Relaxed structures from a DFT study of an O vacancy in amorphous In-Ga-Zn oxide (In:Ga:Zn = 1:3:6)

They can include metastable forms and reference structures, such as a clean host or a free molecule. Learned potentials proposed many of the starting structures, and made any amorphous part.

A periodic cell (Ga21In7O83Zn42, charge +2), relaxed in r2SCAN:
153
Lattice="12.4301 0 0 0 12.4301 0 0 0 12.4301" pbc="T T T"
O 6.331 5.153 0.087
O 0.541 4.409 0.223
Ga 8.212 9.498 0.161
Zn 5.658 11.513 0.248
Ga 3.589 8.817 0.27
Zn 3.352 1.599 0.354
Zn 6.018 6.972 0.462
Zn 5.037 4.002 0.93
O 5.019 9.835 0.871
O 3.483 5.269 1.011
O 7.562 11.092 0.954
Zn 11.395 3.42 1.096
O 4.531 0.322 1.284
Ga 8.844 12.413 1.254
O 11.435 6.519 1.414
Zn 11.362 8.555 1.387
O 9.399 8.938 1.425
Ga 1.871 4.397 1.457
Zn 9.565 5.867 1.51
O 2.718 8.14 1.733
O 0.703 9.922 1.687
O 2.592 2.741 1.832
O 10.655 12.143 1.846
O 9.702 3.902 1.989
O 7.91 1.216 2.211
Zn 6.021 1.061 2.278
O 5.35 7.232 2.309
O 5.826 3.073 2.459
O 1.806 0.194 2.604
Zn 7.935 3.171 2.554
Zn 0.192 11.565 2.617
Zn 5.412 9.48 2.694
O 12.327 2.87 2.796
In 3.397 6.523 2.872
Zn 3.613 12.029 2.899
O 1.43 5.479 2.951
O 8.461 6.565 3.047
Ga 1.412 1.893 3.099
Ga 2.016 9.277 3.05
Zn 11.992 6.268 3.264
Ga 6.725 7.081 3.449
O 11.273 8.154 3.487
In 9.159 8.739 3.478
O 3.714 10.169 3.535
Zn 10.601 3.293 3.656
O 6.998 8.956 3.767
Zn 10.356 12.399 3.759
O 4.929 0.658 4.023
In 4.545 2.87 4.106
O 0.866 10.26 4.214
O 4.038 4.96 4.291
O 7.91 3.77 4.42
O 2.505 7.862 4.439
O 12.295 0.259 4.518
O 9.893 1.709 4.52
Zn 2.065 4.508 4.537
O 2.424 2.604 4.575
O 9.848 10.604 4.551
O 10.872 5.028 4.711
In 8.654 5.594 5.035
In 11.582 9.386 5.136
O 6.588 6.534 5.189
Zn 8.144 2.133 5.333
Zn 3.661 9.296 5.375
O 9.178 7.853 5.539
Ga 1.117 11.609 5.517
O 7.459 0.349 5.613
Ga 5.641 0.479 5.755
Zn 11.307 1.317 5.788
Zn 5.016 5.579 5.902
Zn 7.136 8.441 5.872
O 1.113 5.172 5.995
Zn 8.666 11.338 5.954
O 5.233 2.288 6.094
Zn 1.675 7.015 6.082
Ga 11.87 4.561 6.225
O 2.141 0.437 6.336
O 5.233 8.901 6.416
O 12.254 7.953 6.537
O 2.384 10.209 6.532
Zn 2.339 2.278 6.563
O 12.223 10.839 6.703
O 11.989 2.781 6.798
O 3.49 6.358 6.945
O 10.078 0.257 7.072
O 8.667 5.662 7.127
O 7.789 9.955 7.064
In 10.257 7.185 7.265
O 5.11 11.968 7.269
O 7.872 2.603 7.425
O 5.753 4.766 7.518
Zn 3.133 11.741 7.511
Zn 0.978 9.377 7.572
Ga 5.973 2.982 7.652
Zn 5.899 10.214 7.72
O 11.155 5.286 7.782
Zn 4.53 7.741 7.883
O 2.892 3.312 7.984
Ga 8.794 1.142 8.142
Ga 11.429 11.783 8.086
Zn 9.072 4.107 8.29
Ga 2.967 5.128 8.282
Zn 7.036 5.974 8.337
Ga 11.823 2.338 8.615
O 1.44 6.197 8.688
O 0.061 0.648 8.87
O 6.237 7.609 8.887
In 8.711 9.975 8.92
O 7.92 12.217 8.937
O 9.968 2.385 9.088
O 9.71 8.034 9.097
O 3.257 8.455 9.102
O 5.456 2.101 9.228
Ga 12.331 5.369 9.237
O 10.645 10.628 9.171
Zn 5.262 12.422 9.33
O 0.62 9.025 9.361
O 3.209 11.996 9.425
O 0.217 3.607 9.596
O 8.202 5.183 9.711
O 5.526 10.157 9.71
Ga 1.762 7.687 9.845
Zn 3.455 10.153 9.948
Zn 3.546 2.947 9.982
O 3.699 4.901 9.967
Zn 11.282 9.004 10.129
Zn 1.543 0.227 10.289
O 11.519 6.367 10.484
Zn 9.583 6.567 10.452
Ga 5.915 8.468 10.483
O 8.541 10.184 10.932
Zn 8.009 12.03 10.878
Ga 6.163 2.086 11.017
O 6.144 0.226 11.144
O 2.27 1.869 11.116
Zn 9.636 2.241 11.144
O 7.796 2.874 11.313
Zn 0.697 2.945 11.361
Ga 7.748 4.739 11.48
Zn 3.423 5.934 11.522
O 1.785 7 11.526
O 4.567 7.638 11.608
O 2.556 9.916 11.678
O 0.442 11.838 11.681
O 4.724 2.753 11.881
O 7.136 8.17 11.881
O 9.376 0.441 11.95
O 11.381 2.225 11.986
O 11.848 8.953 11.957
O 9.128 5.733 12.114
Zn 0.045 6.399 12.196
Ga 0.806 10.124 12.233
Zn 11.345 0.265 12.349

A periodic cell (Ga21In7O83Zn42, charge +2), relaxed in HSE06:
153
Lattice="12.4301 0 0 0 12.4301 0 0 0 12.4301" pbc="T T T"
O 6.317 5.159 0.06
O 0.545 4.401 0.226
Ga 8.206 9.502 0.16
Zn 3.359 1.603 0.339
Ga 3.596 8.828 0.28
Zn 5.655 11.521 0.253
Zn 6.015 6.973 0.463
Zn 5.046 4.003 0.926
O 5.018 9.842 0.883
O 7.563 11.107 0.923
O 3.494 5.28 1.012
Zn 11.418 3.391 1.113
Ga 8.836 12.427 1.233
O 4.533 0.326 1.286
Ga 1.885 4.418 1.44
O 11.431 6.525 1.41
Zn 11.332 8.554 1.377
O 9.376 8.948 1.438
Zn 9.569 5.852 1.503
O 2.734 8.146 1.743
O 0.731 9.949 1.709
O 2.586 2.755 1.798
O 10.626 12.148 1.839
O 9.715 3.896 1.984
O 7.899 1.222 2.187
Zn 6.01 1.083 2.289
O 5.361 7.229 2.321
O 5.819 3.087 2.475
Zn 7.949 3.163 2.564
O 1.82 0.215 2.654
Zn 5.407 9.47 2.702
Zn 0.22 11.573 2.661
O 12.337 2.86 2.818
O 1.444 5.487 2.937
In 3.408 6.527 2.867
Zn 3.626 12.04 2.912
Ga 1.45 1.927 3.08
O 8.46 6.56 3.055
Ga 2.033 9.278 3.059
Zn 11.996 6.278 3.254
Ga 6.733 7.082 3.459
O 11.264 8.16 3.485
In 9.159 8.724 3.485
O 3.721 10.173 3.546
Zn 10.6 3.299 3.661
Zn 10.332 12.38 3.75
O 7.005 8.95 3.773
O 4.937 0.674 4.034
In 4.571 2.887 4.129
O 0.881 10.231 4.238
O 4.051 4.969 4.288
O 7.939 3.77 4.425
O 2.524 7.854 4.436
O 12.252 0.186 4.529
O 9.897 1.703 4.512
Zn 2.082 4.519 4.52
O 2.455 2.619 4.562
O 9.838 10.579 4.558
O 10.87 5.029 4.712
In 8.654 5.597 5.039
In 11.58 9.385 5.125
O 6.593 6.534 5.192
Zn 8.161 2.129 5.343
Zn 3.655 9.304 5.388
O 9.181 7.838 5.54
Ga 1.104 11.585 5.536
O 7.462 0.34 5.602
Ga 5.653 0.484 5.756
Zn 11.306 1.306 5.775
Zn 5.017 5.588 5.91
Zn 7.13 8.443 5.875
O 1.11 5.168 5.971
Zn 8.657 11.324 5.958
O 5.26 2.293 6.09
Zn 1.681 7.004 6.069
Ga 11.871 4.566 6.217
O 2.108 0.438 6.334
O 5.229 8.908 6.431
Zn 2.325 2.278 6.55
O 12.243 7.955 6.518
O 2.374 10.209 6.547
O 12.207 10.823 6.713
O 11.974 2.783 6.785
O 3.494 6.355 6.956
O 10.083 0.259 7.074
O 8.677 5.657 7.122
O 7.797 9.945 7.083
In 10.256 7.183 7.257
O 5.107 11.976 7.261
O 7.874 2.587 7.431
O 5.769 4.759 7.516
Zn 3.131 11.753 7.496
Zn 0.949 9.367 7.569
Ga 5.98 2.981 7.654
Zn 5.907 10.225 7.726
O 11.166 5.302 7.764
Zn 4.527 7.747 7.896
O 2.889 3.318 7.968
Ga 8.804 1.134 8.146
Ga 11.424 11.784 8.085
Zn 9.054 4.099 8.284
Ga 2.958 5.126 8.281
Zn 7.037 5.974 8.342
Ga 11.815 2.337 8.599
O 1.434 6.189 8.686
O 0.051 0.652 8.861
O 6.231 7.601 8.902
In 8.736 9.969 8.92
O 7.95 12.202 8.932
O 9.968 2.381 9.082
O 9.73 8.035 9.08
O 3.248 8.444 9.112
O 5.454 2.104 9.225
Ga 12.326 5.366 9.226
O 10.65 10.639 9.178
Zn 5.218 12.426 9.342
O 0.619 9.011 9.361
O 3.192 11.982 9.416
O 0.2 3.604 9.582
O 8.207 5.18 9.709
O 5.511 10.149 9.711
Ga 1.755 7.676 9.844
Zn 3.544 2.954 9.975
O 3.685 4.902 9.962
Zn 3.441 10.142 9.957
Zn 11.295 9.027 10.141
Zn 1.535 0.233 10.291
Zn 9.586 6.561 10.442
O 11.513 6.341 10.484
Ga 5.91 8.47 10.487
O 8.54 10.16 10.922
Zn 8 12.005 10.87
Ga 6.167 2.084 11.008
O 6.139 0.228 11.13
O 2.267 1.877 11.104
Zn 9.635 2.234 11.138
Zn 0.683 2.949 11.349
O 7.793 2.882 11.3
Ga 7.742 4.744 11.472
Zn 3.432 5.95 11.515
O 1.777 6.985 11.517
O 4.563 7.651 11.615
O 2.555 9.915 11.693
O 0.448 11.844 11.696
O 9.367 0.44 11.93
O 4.737 2.747 11.881
O 7.115 8.19 11.892
O 11.378 2.22 11.992
O 11.853 8.981 11.974
O 9.095 5.758 12.114
Zn 0.041 6.378 12.19
Ga 0.815 10.14 12.261
Zn 11.336 0.26 12.357

A periodic cell (Ga21In7O83Zn42, charge +2), relaxed in r2SCAN:
153
Lattice="12.4301 0 0 0 12.4301 0 0 0 12.4301" pbc="T T T"
Ga 2.998 8.21 0.029
Zn 11.43 0.4 0.102
Ga 7.645 9.549 0.113
O 0.416 4.524 0.223
Zn 5.4 11.39 0.168
Zn 3.445 1.469 0.254
Zn 6.222 7.064 0.434
O 7.475 11.431 0.453
Zn 10.847 4.048 0.583
Zn 5.297 3.932 0.855
O 3.581 5.058 0.861
O 5.673 9.597 0.865
Ga 8.896 12.379 1.143
Zn 10.783 8.592 1.188
Ga 1.922 4.335 1.262
O 8.861 8.872 1.328
O 4.397 0.186 1.397
O 2.144 2.518 1.475
O 11.359 6.638 1.55
O 0.813 10.1 1.725
Zn 9.332 6.018 1.759
O 2.934 8.188 1.822
O 10.603 12.117 1.844
O 9.579 3.99 2.097
O 5.783 6.465 2.152
Zn 6.02 0.845 2.309
O 5.976 2.879 2.29
O 7.989 0.933 2.443
Zn 4.713 9.288 2.45
Zn 7.987 2.989 2.7
In 3.677 6.375 2.725
Zn 11.723 10.851 2.701
O 1.7 5.317 2.822
Zn 0.235 6.715 2.927
Ga 1.759 9.34 3.126
Zn 3.532 12.199 3.134
Ga 1.543 2.059 3.15
O 10.965 9.035 3.17
O 1.625 0.254 3.316
O 8.412 6.734 3.272
In 8.91 8.968 3.495
Zn 10.704 3.556 3.566
Ga 6.42 7.352 3.631
O 3.351 10.294 3.588
O 0.014 2.777 3.841
Zn 9.032 0.2 4.03
O 1.396 7.741 4.018
O 4.544 7.893 3.956
O 6.943 9.122 4.001
O 5.088 0.586 4.062
In 5.133 3.154 4.192
O 2.881 2.678 4.336
O 4.172 5.023 4.36
O 0.536 10.376 4.369
O 9.706 1.976 4.479
O 7.351 3.717 4.484
Zn 2.204 4.487 4.604
O 9.505 10.895 4.704
O 10.508 4.946 4.965
In 8.417 5.516 5.04
Ga 1.145 11.998 4.976
Zn 3.966 9.337 5.176
Zn 11.466 1.759 5.258
In 11.204 9.533 5.337
O 6.658 6.706 5.381
Zn 8.167 2.342 5.649
O 7.534 0.389 5.665
O 9.371 8.298 5.674
O 12.018 0.069 5.808
Ga 5.709 0.444 5.801
O 1.017 5.13 5.91
Zn 4.944 5.978 5.906
Zn 1.412 7.044 5.864
Zn 7.185 8.623 6.01
O 2.457 0.2 6.075
O 5.159 2.231 6.137
Zn 2.9 2.034 6.2
Ga 11.767 4.566 6.256
O 12.149 7.867 6.463
Zn 8.631 11.312 6.454
O 5.254 9.081 6.562
O 3.249 6.523 6.804
O 2.508 9.545 6.759
O 11.714 2.829 6.864
O 8.633 5.81 7.121
In 10.261 7.2 7.219
O 11.514 10.28 7.345
Zn 3.051 11.336 7.323
O 5.042 11.994 7.316
O 8.029 2.83 7.477
O 3.168 3.419 7.511
O 5.557 4.943 7.503
O 7.75 9.932 7.499
Ga 11.467 12.069 7.539
O 9.676 0.098 7.62
Zn 3.853 8.219 7.575
Zn 0.73 9.262 7.566
Ga 5.109 3.218 7.71
O 11.117 5.298 7.901
Zn 5.869 10.324 7.933
Ga 2.922 5.17 8.095
Zn 9.211 4.232 8.226
Zn 7.007 5.898 8.288
Ga 8.7 1.421 8.429
Ga 11.785 2.354 8.636
O 1.424 6.133 8.742
O 12.386 0.629 8.806
O 6.468 7.641 8.875
O 5.137 2.178 9.223
O 9.867 7.88 9.217
O 2.906 11.805 9.22
Zn 4.771 0.164 9.258
O 10.023 2.547 9.279
Ga 12.334 5.285 9.307
O 0.702 8.904 9.449
In 8.072 8.943 9.357
O 3.521 8.213 9.456
O 0.321 3.546 9.63
O 7.527 0.795 9.667
O 8.251 5.176 9.746
O 3.601 4.805 9.797
O 5.413 10.045 9.838
Ga 1.838 7.548 9.877
Zn 3.418 10.188 10.107
Zn 1.387 0.211 10.163
Zn 3.526 2.939 10.246
Zn 11.406 8.567 10.225
Ga 5.451 8.229 10.323
Zn 9.651 6.323 10.528
O 11.592 6.344 10.597
Zn 8.133 11.878 10.839
Ga 6.223 1.827 10.85
O 8.662 10.089 10.907
O 5.387 0.159 11.097
O 2.199 1.796 11.086
Zn 9.564 2.19 11.175
Ga 7.73 4.62 11.447
Zn 4.139 5.547 11.419
O 7.714 2.788 11.547
Zn 0.636 2.885 11.482
O 7.092 8.077 11.466
O 1.797 7.037 11.652
O 0.409 11.891 11.683
O 4.527 7.447 11.758
O 2.536 9.854 11.79
O 9.53 0.405 11.893
O 4.797 2.696 11.854
O 6.136 5.225 12.039
O 11.296 2.375 12.142
O 11.834 8.971 12.053
O 9.27 5.393 12.27
Zn 0.046 6.495 12.338
Ga 0.775 10.228 12.317

A periodic cell (Ga21In7O83Zn42, charge +2), relaxed in HSE06:
153
Lattice="12.4301 0 0 0 12.4301 0 0 0 12.4301" pbc="T T T"
Zn 11.345 0.364 0.04
Ga 2.988 8.202 0.025
Ga 7.641 9.516 0.141
O 0.398 4.49 0.243
Zn 3.399 1.484 0.309
Zn 5.443 11.387 0.257
Zn 6.188 7.051 0.427
Zn 10.801 3.997 0.564
O 7.468 11.312 0.729
Zn 5.289 3.89 0.824
O 3.578 5.027 0.845
O 5.608 9.539 0.828
Zn 10.793 8.586 1.185
Ga 8.874 12.371 1.172
Ga 1.916 4.331 1.262
O 8.854 8.744 1.311
O 4.401 0.188 1.396
O 2.139 2.524 1.505
O 11.384 6.65 1.549
O 0.807 10.107 1.723
Zn 9.352 6.043 1.762
O 2.909 8.15 1.815
O 10.598 12.11 1.808
O 9.579 4.003 2.095
O 5.783 6.456 2.155
O 5.945 2.884 2.307
Zn 6.027 0.852 2.352
Zn 4.677 9.252 2.431
O 7.998 0.977 2.457
Zn 7.974 3.012 2.68
In 3.698 6.36 2.71
Zn 11.718 10.871 2.699
O 1.728 5.326 2.812
Zn 0.26 6.706 2.921
Ga 1.739 9.345 3.126
Zn 3.546 12.181 3.143
Ga 1.547 2.059 3.175
O 10.947 9.064 3.161
O 1.65 0.26 3.338
O 8.412 6.718 3.294
In 8.911 8.945 3.477
Zn 10.689 3.548 3.571
Ga 6.424 7.336 3.634
O 3.337 10.277 3.578
O 0.02 2.789 3.832
O 4.546 7.884 3.938
Zn 9.024 0.21 4.037
O 1.377 7.76 4.025
O 6.962 9.098 3.996
O 5.095 0.546 4.083
In 5.147 3.186 4.207
O 2.89 2.688 4.344
O 4.178 5.029 4.364
O 0.525 10.386 4.369
O 9.735 1.971 4.481
O 7.351 3.736 4.468
Zn 2.211 4.495 4.599
O 9.508 10.902 4.698
O 10.487 4.93 4.977
Ga 1.165 11.989 4.986
In 8.416 5.52 5.054
Zn 3.962 9.32 5.165
Zn 11.488 1.778 5.266
In 11.194 9.546 5.326
O 6.652 6.692 5.38
Zn 8.177 2.355 5.61
O 7.542 0.406 5.671
O 9.393 8.312 5.668
O 12.056 0.095 5.808
Ga 5.723 0.451 5.815
O 0.997 5.149 5.872
Zn 4.944 5.969 5.926
Zn 1.39 7.048 5.862
Zn 7.194 8.614 5.996
O 2.469 0.192 6.089
O 5.173 2.241 6.135
Zn 2.903 2.028 6.192
Ga 11.761 4.581 6.25
O 12.139 7.886 6.47
O 5.25 9.049 6.546
Zn 8.646 11.319 6.452
O 3.247 6.513 6.82
O 2.524 9.581 6.78
O 11.763 2.852 6.865
O 8.636 5.865 7.12
In 10.259 7.236 7.228
O 11.529 10.302 7.319
O 5.078 11.991 7.327
O 8.117 2.885 7.418
Zn 3.087 11.372 7.361
O 3.163 3.418 7.506
O 5.557 4.926 7.531
O 7.761 9.93 7.49
Ga 11.491 12.085 7.522
O 9.709 0.119 7.583
Zn 3.835 8.221 7.575
Zn 0.733 9.279 7.554
Ga 5.083 3.205 7.724
O 11.12 5.325 7.89
Zn 5.872 10.287 7.897
Ga 2.931 5.163 8.11
Zn 9.234 4.277 8.22
Zn 7.005 5.92 8.291
Ga 8.762 1.469 8.361
Ga 11.815 2.364 8.628
O 1.43 6.119 8.749
O 12.412 0.639 8.79
O 6.486 7.67 8.888
O 5.118 2.143 9.229
O 9.865 7.925 9.228
Zn 4.876 0.091 9.323
O 10.061 2.566 9.258
Ga 12.331 5.288 9.297
O 2.969 11.832 9.273
O 0.718 8.896 9.433
In 8.076 8.979 9.358
O 3.511 8.199 9.455
O 7.589 0.929 9.604
O 0.33 3.559 9.631
O 8.258 5.2 9.742
O 3.594 4.769 9.804
O 5.372 10.052 9.801
Ga 1.836 7.534 9.876
Zn 3.373 10.149 10.094
Zn 1.393 0.211 10.17
Zn 11.435 8.571 10.22
Zn 3.518 2.904 10.258
Ga 5.468 8.252 10.336
Zn 9.647 6.351 10.533
O 11.59 6.349 10.581
Ga 6.267 1.875 10.817
O 8.483 10.168 10.918
Zn 7.875 11.939 10.862
O 5.754 0.073 11.104
O 2.179 1.794 11.118
Zn 9.512 2.137 11.115
Ga 7.737 4.656 11.443
Zn 4.135 5.546 11.409
Zn 0.596 2.873 11.479
O 7.083 8.056 11.475
O 7.713 2.835 11.555
O 1.782 7.034 11.648
O 4.508 7.44 11.732
O 0.374 11.883 11.66
O 4.802 2.608 11.848
O 2.509 9.839 11.79
O 9.395 0.384 11.894
O 6.123 5.204 12.031
O 11.807 9.01 12.043
O 11.247 2.344 12.098
O 9.27 5.408 12.268
Zn 0.039 6.449 12.328
Ga 0.76 10.237 12.318

A periodic cell (Ga21In7O83Zn42), relaxed in r2SCAN:
153
Lattice="12.4301 0 0 0 12.4301 0 0 0 12.4301" pbc="T T T"
Ga 3.066 8.196 0.025
O 0.546 4.436 0.202
Zn 5.491 11.422 0.198
Zn 3.459 1.485 0.349
O 7.651 11.28 0.35
Zn 6.647 6.804 0.392
Ga 7.536 9.467 0.668
Zn 5.212 3.928 0.773
O 3.634 5.176 0.782
O 5.729 9.725 1.122
Ga 8.932 12.414 1.077
Zn 11.41 3.463 1.16
Ga 2.018 4.403 1.277
O 4.446 0.143 1.367
Zn 11.007 8.627 1.365
O 11.401 6.572 1.519
O 9.043 8.972 1.544
O 2.476 2.658 1.587
Zn 9.51 5.855 1.793
O 3 8.216 1.838
O 0.769 9.962 1.753
O 10.678 12.159 1.838
O 9.652 3.87 2.06
O 5.871 6.519 2.101
O 7.933 1.036 2.175
O 5.873 2.916 2.247
Zn 6.022 0.89 2.261
Zn 7.952 2.997 2.567
Zn 4.724 9.251 2.612
Zn 0.071 11.593 2.615
In 3.761 6.386 2.68
O 1.672 0.239 2.818
O 12.329 2.986 2.835
O 1.746 5.471 2.775
Ga 1.436 2.017 3.03
Zn 0.151 6.866 3.046
Zn 3.505 12.143 3.116
Ga 1.819 9.338 3.193
O 8.485 6.553 3.348
O 11.17 8.438 3.379
In 9.092 8.69 3.641
Zn 10.65 3.3 3.723
Ga 6.501 7.258 3.656
O 3.409 10.27 3.686
Zn 10.204 0.046 3.759
O 5.027 0.659 4.047
O 4.6 7.818 4.023
O 7.089 9.001 4.022
In 5.011 3.046 4.156
O 1.47 7.783 4.16
O 4.138 4.946 4.33
O 0.611 10.456 4.293
O 2.543 2.671 4.407
O 7.3 3.629 4.399
O 9.665 1.785 4.463
Zn 2.135 4.571 4.502
O 12.021 0.539 4.649
O 9.767 10.789 4.632
O 10.452 4.7 5.062
In 8.383 5.341 5.132
In 11.402 9.427 5.246
Zn 8.011 2.158 5.442
O 6.654 6.584 5.392
Zn 3.897 9.121 5.357
Ga 0.797 11.877 5.455
Ga 5.583 0.442 5.84
O 9.462 8.316 5.788
O 7.393 0.376 5.874
Zn 10.907 1.457 5.931
O 0.96 5.202 5.855
Zn 4.935 5.836 5.912
Zn 1.465 7.104 6.009
Zn 7.236 8.557 6.029
O 5.02 2.216 6.138
Zn 8.625 11.338 6.104
O 2.221 0.255 6.216
Zn 2.538 2.112 6.258
Ga 11.782 4.513 6.301
O 5.344 8.926 6.642
O 12.17 7.997 6.662
O 2.537 9.625 6.67
O 12.247 10.919 6.83
O 11.982 2.745 6.878
O 3.287 6.462 6.909
O 8.399 2.875 7.204
O 8.61 5.878 7.167
O 9.949 0.292 7.319
O 7.824 10.04 7.31
Zn 3.062 11.35 7.331
O 4.99 11.917 7.322
In 10.227 7.255 7.393
O 5.65 4.814 7.473
O 3.04 3.422 7.566
Zn 0.898 9.355 7.615
Ga 4.954 3.183 7.712
O 11.1 5.268 7.899
Zn 4.441 7.783 7.929
Zn 5.962 10.27 7.913
Zn 9.259 4.285 8.238
Ga 2.776 5.161 8.18
Ga 11.339 11.777 8.208
Ga 8.809 1.473 8.274
Zn 7.014 5.883 8.372
Ga 11.885 2.328 8.683
O 1.277 6.127 8.787
O 0.022 0.619 8.965
O 6.074 7.385 9.025
O 5.115 2.109 9.208
Zn 4.841 0.038 9.325
O 10.117 2.529 9.253
O 9.739 8.006 9.327
In 8.602 9.856 9.325
O 10.598 10.6 9.301
O 2.968 11.786 9.277
Ga 12.201 5.264 9.405
O 3.31 8.202 9.403
O 7.667 0.943 9.545
O 0.646 8.995 9.457
O 0.405 3.564 9.615
O 3.551 4.795 9.83
O 8.331 5.169 9.766
O 5.339 10.06 9.793
Ga 1.695 7.572 9.892
Zn 3.34 10.037 10.011
Zn 11.31 9.031 10.212
Zn 1.504 0.174 10.257
Zn 3.596 2.943 10.325
Ga 5.815 8.412 10.507
O 11.386 6.186 10.707
Zn 9.456 6.625 10.713
Ga 6.34 1.856 10.764
Zn 7.88 11.807 10.778
O 5.819 0.054 11.043
O 2.269 1.776 11.148
Zn 9.618 2.16 11.139
Zn 4.216 5.761 11.288
Zn 0.706 2.879 11.435
Ga 7.733 4.617 11.421
O 7.799 2.802 11.558
O 1.754 7.083 11.682
O 7.305 8.291 11.662
O 0.515 11.831 11.748
O 9.511 0.317 11.774
O 4.891 2.561 11.83
O 4.667 7.592 11.769
O 2.585 9.852 11.819
O 6.054 5.158 11.882
O 11.382 2.251 12.076
O 11.78 9.029 12.074
Zn 11.408 0.285 12.308
Zn 0.007 6.369 12.326
Ga 0.823 10.136 12.338
O 8.678 5.9 12.411

A periodic cell (Ga21In7O83Zn42), relaxed in HSE06:
153
Lattice="12.4301 0 0 0 12.4301 0 0 0 12.4301" pbc="T T T"
Ga 3.058 8.189 0.017
O 0.566 4.425 0.212
Zn 5.504 11.436 0.21
Zn 3.457 1.495 0.366
Zn 6.643 6.798 0.388
O 7.658 11.278 0.353
Ga 7.531 9.473 0.674
Zn 5.218 3.917 0.773
O 3.643 5.169 0.79
O 5.737 9.738 1.137
Ga 8.931 12.413 1.075
Zn 11.42 3.442 1.156
Ga 2.032 4.398 1.288
O 4.46 0.152 1.374
Zn 10.981 8.623 1.352
O 11.404 6.581 1.506
O 2.493 2.664 1.621
O 9.024 8.964 1.558
Zn 9.513 5.852 1.78
O 3.008 8.205 1.828
O 0.781 9.973 1.765
O 10.668 12.153 1.84
O 9.661 3.872 2.05
O 5.87 6.538 2.104
O 7.936 1.03 2.174
Zn 6.019 0.906 2.294
O 5.892 2.931 2.264
Zn 7.974 2.987 2.559
Zn 4.707 9.238 2.601
Zn 0.081 11.598 2.638
In 3.769 6.387 2.674
O 1.677 0.247 2.815
O 12.32 2.965 2.824
O 1.763 5.482 2.768
Ga 1.431 2.017 3.046
Zn 0.15 6.877 3.036
Zn 3.508 12.151 3.117
Ga 1.819 9.344 3.2
O 8.49 6.547 3.349
O 11.162 8.436 3.374
In 9.092 8.674 3.645
Zn 10.647 3.301 3.714
Ga 6.497 7.255 3.662
O 3.408 10.27 3.678
Zn 10.19 0.036 3.758
O 4.595 7.81 4.024
O 7.101 8.984 4.035
O 5.014 0.685 4.064
In 5.105 3.084 4.187
O 1.47 7.786 4.151
O 4.152 4.928 4.318
O 0.608 10.441 4.309
O 7.343 3.636 4.397
O 9.681 1.782 4.468
O 2.445 2.671 4.465
Zn 2.143 4.571 4.482
O 12.012 0.501 4.646
O 9.766 10.771 4.627
O 10.453 4.683 5.071
In 8.398 5.353 5.125
In 11.394 9.412 5.237
O 6.653 6.566 5.386
Zn 3.888 9.134 5.358
Zn 8.031 2.153 5.454
Ga 0.776 11.848 5.48
O 7.402 0.358 5.835
Ga 5.598 0.464 5.841
O 0.953 5.198 5.835
O 9.486 8.303 5.782
Zn 10.925 1.446 5.927
Zn 4.923 5.837 5.91
Zn 1.449 7.088 5.995
Zn 7.215 8.549 6.028
O 5.173 2.263 6.131
Zn 8.612 11.317 6.087
O 2.138 0.284 6.276
Zn 2.295 2.165 6.307
Ga 11.788 4.506 6.294
O 5.33 8.924 6.643
O 12.168 7.992 6.65
O 2.531 9.674 6.666
O 12.213 10.9 6.836
O 12.04 2.732 6.866
O 3.284 6.465 6.913
O 8.419 2.87 7.207
O 8.616 5.885 7.155
O 9.964 0.307 7.324
O 7.822 10.024 7.303
Zn 3.056 11.397 7.34
O 4.992 11.935 7.31
In 10.233 7.254 7.386
O 5.605 4.831 7.502
O 3.037 3.422 7.555
Zn 0.896 9.351 7.6
Ga 4.942 3.177 7.7
O 11.107 5.263 7.886
Zn 4.44 7.787 7.943
Zn 5.956 10.275 7.9
Zn 9.257 4.292 8.228
Ga 2.802 5.163 8.188
Ga 11.333 11.775 8.214
Ga 8.823 1.475 8.278
Zn 7.005 5.884 8.362
Ga 11.887 2.318 8.676
O 1.29 6.113 8.792
O 0.022 0.614 8.963
O 6.083 7.397 9.026
O 5.116 2.114 9.205
O 10.129 2.529 9.246
Zn 4.842 0.042 9.327
O 9.757 8.005 9.31
In 8.602 9.841 9.311
O 10.58 10.62 9.316
O 2.974 11.791 9.293
Ga 12.211 5.255 9.387
O 3.291 8.209 9.396
O 0.632 8.974 9.437
O 7.677 0.948 9.54
O 0.4 3.555 9.603
O 3.548 4.787 9.84
O 8.324 5.172 9.752
O 5.333 10.057 9.782
Ga 1.687 7.568 9.888
Zn 3.34 10.036 10.02
Zn 11.315 9.063 10.215
Zn 1.506 0.18 10.269
Zn 3.609 2.935 10.332
Ga 5.821 8.421 10.506
O 11.39 6.151 10.699
Zn 9.473 6.608 10.69
Ga 6.346 1.854 10.756
Zn 7.878 11.801 10.773
O 5.833 0.056 11.039
Zn 9.617 2.151 11.13
O 2.269 1.784 11.161
Zn 4.223 5.756 11.294
Zn 0.7 2.887 11.425
Ga 7.731 4.625 11.406
O 7.799 2.814 11.53
O 1.747 7.084 11.674
O 4.655 7.599 11.749
O 7.287 8.297 11.68
O 9.506 0.318 11.778
O 4.901 2.552 11.833
O 2.57 9.841 11.819
O 0.513 11.832 11.757
O 6.059 5.153 11.885
O 11.382 2.247 12.066
O 11.776 9.053 12.079
Zn 11.402 0.285 12.316
Zn 0.009 6.344 12.316
O 8.68 5.895 12.395
Ga 0.822 10.145 12.356
